Relaxed crystal structures

CsAu3 (Pmmm), relaxed in r2SCAN:
{"group": "Pmmm", "cell": {"a": 5.343, "b": 4.719, "c": 5.328}, "sites": [["Cs", "1a", 0, 0, 0], ["Au", "1d", 0.5, 0, 0.5], ["Au", "2l", 0.245, 0.5, 0.5]]}

BaAu3 (P6/mmm), relaxed in r2SCAN:
{"group": "P6/mmm", "cell": {"a": 5.417, "c": 4.433}, "sites": [["Ba", "1a", 0, 0, 0], ["Au", "3g", 0.5, 0, 0.5]]}

CsAu3 (I41/amd), relaxed in r2SCAN:
{"group": "I4_1/amd", "origin": 2, "cell": {"a": 5.34, "c": 18.634}, "sites": [["Cs", "4b", 0, 0.25, 0.375], ["Au", "4a", 0, 0.75, 0.125], ["Au", "8c", 0, 0, 0]]}

CsAu3 (I4122), relaxed in r2SCAN:
{"group": "I4_122", "cell": {"a": 9.269, "c": 7.338}, "sites": [["Cs", "4b", 0, 0, 0.5], ["Au", "4a", 0, 0, 0], ["Au", "8f", 0.8973, 0.25, 0.125]]}

RbAu3 (P6/mmm), relaxed in r2SCAN:
{"group": "P6/mmm", "cell": {"a": 5.369, "c": 4.814}, "sites": [["Rb", "1a", 0, 0, 0], ["Au", "3g", 0.5, 0, 0.5]]}

CsAu3 (P6/mmm), relaxed in PBE:
{"group": "P6/mmm", "cell": {"a": 5.434, "c": 5.402}, "sites": [["Cs", "1a", 0, 0, 0], ["Au", "3g", 0.5, 0, 0.5]]}
